Relaxed surfaces of TiNb4S6Te2 (P63/mmc)

Miller indices refer to the conventional cell with roughly a = 6.8 Å, c = 12.6 Å. A slab's termination, or an adsorbate's site, needn't be the most stable one. Unless it was free, the lattice is the bulk crystal's, which may come from another functional.

A (0001) slab (16 Nb, 24 S, 8 Te and 4 Ti atoms), relaxed in r2SCAN:
52
Lattice="6.8472 0 0 0 11.8648 0 0 0 27.3786" pbc="T T F"
Ti 3.424 5.955 7.619
Te 0 7.92 8.618
Te 3.424 1.977 8.661
S 0 1.974 9.017
S 1.73 4.962 9
S 5.117 4.962 9
S 3.424 7.895 9.013
S 1.713 10.875 8.993
S 5.134 10.875 8.993
Nb 1.74 8.939 10.543
Nb 5.108 8.939 10.543
Nb 0 11.839 10.494
Nb 3.424 11.77 10.54
Nb 1.655 3.009 10.558
Nb 5.192 3.009 10.558
Nb 0 5.896 10.55
Nb 3.424 5.931 10.596
S 0 1.904 12.092
S 1.718 4.963 12.129
S 5.129 4.963 12.129
S 3.424 7.892 12.11
S 1.673 10.892 12.099
S 5.174 10.892 12.099
Te 3.424 1.972 12.392
Te 0 7.913 12.418
Ti 3.424 5.947 13.675
Ti 0 11.85 13.705
Te 0 3.96 14.988
Te 3.424 9.883 14.961
S 1.705 0.969 15.251
S 5.142 0.969 15.251
S 3.424 4.028 15.288
S 1.751 6.905 15.281
S 5.097 6.905 15.281
S 0 9.904 15.27
Nb 0 0.002 16.784
Nb 3.424 0.036 16.829
Nb 1.769 2.924 16.822
Nb 5.079 2.924 16.822
Nb 0 6.027 16.84
Nb 1.684 8.858 16.837
Nb 5.163 8.858 16.837
Nb 3.424 5.958 16.886
S 1.693 0.97 18.38
S 5.154 0.97 18.38
S 3.424 3.958 18.362
S 1.711 6.922 18.387
S 5.136 6.922 18.387
S 0 9.902 18.367
Te 0 3.955 18.719
Te 3.424 9.877 18.762
Ti 0 11.842 19.761

A (0001) slab (16 Nb, 24 S, 8 Te and 4 Ti atoms), relaxed in r2SCAN with the first 26 atoms held:
52
Lattice="6.8472 0 0 0 11.8648 0 0 0 26.1019" pbc="T T F"
Nb 1.681 2.995 10.54
Nb 5.166 2.995 10.54
Nb 0 5.89 10.54
Nb 3.424 5.923 10.54
Nb 1.743 8.927 10.54
Nb 5.105 8.927 10.54
Nb 3.424 11.822 10.54
Nb 0 11.855 10.54
S 0 1.933 12.09
S 1.735 4.964 12.101
S 5.112 4.964 12.101
S 3.424 7.865 12.09
S 1.688 10.896 12.101
S 5.159 10.896 12.101
Te 3.424 1.982 12.413
Te 0 7.915 12.413
Ti 0 0 13.689
Ti 3.424 5.932 13.689
Te 0 3.95 14.966
Te 3.424 9.882 14.966
S 1.688 0.969 15.277
S 5.159 0.969 15.277
S 3.424 4 15.288
S 1.735 6.901 15.277
S 5.112 6.901 15.277
S 0 9.932 15.288
Ti 0 0.008 7.595
Ti 3.424 5.94 7.595
Te 3.424 1.98 8.606
Te 0 7.913 8.606
S 0 1.971 8.997
S 1.716 4.949 8.985
S 5.132 4.949 8.985
S 3.424 7.903 8.997
S 1.708 10.882 8.985
S 5.139 10.882 8.985
Nb 3.424 0.087 16.837
Nb 1.768 2.901 16.831
Nb 5.079 2.901 16.831
Nb 0 6.019 16.837
Nb 1.656 8.833 16.831
Nb 5.192 8.833 16.831
Nb 0 0.022 16.883
Nb 3.424 5.954 16.883
S 1.709 0.976 18.386
S 5.139 0.976 18.386
S 3.424 3.964 18.356
S 1.715 6.908 18.386
S 5.132 6.908 18.386
S 0 9.897 18.356
Te 0 3.947 18.719
Te 3.424 9.879 18.719
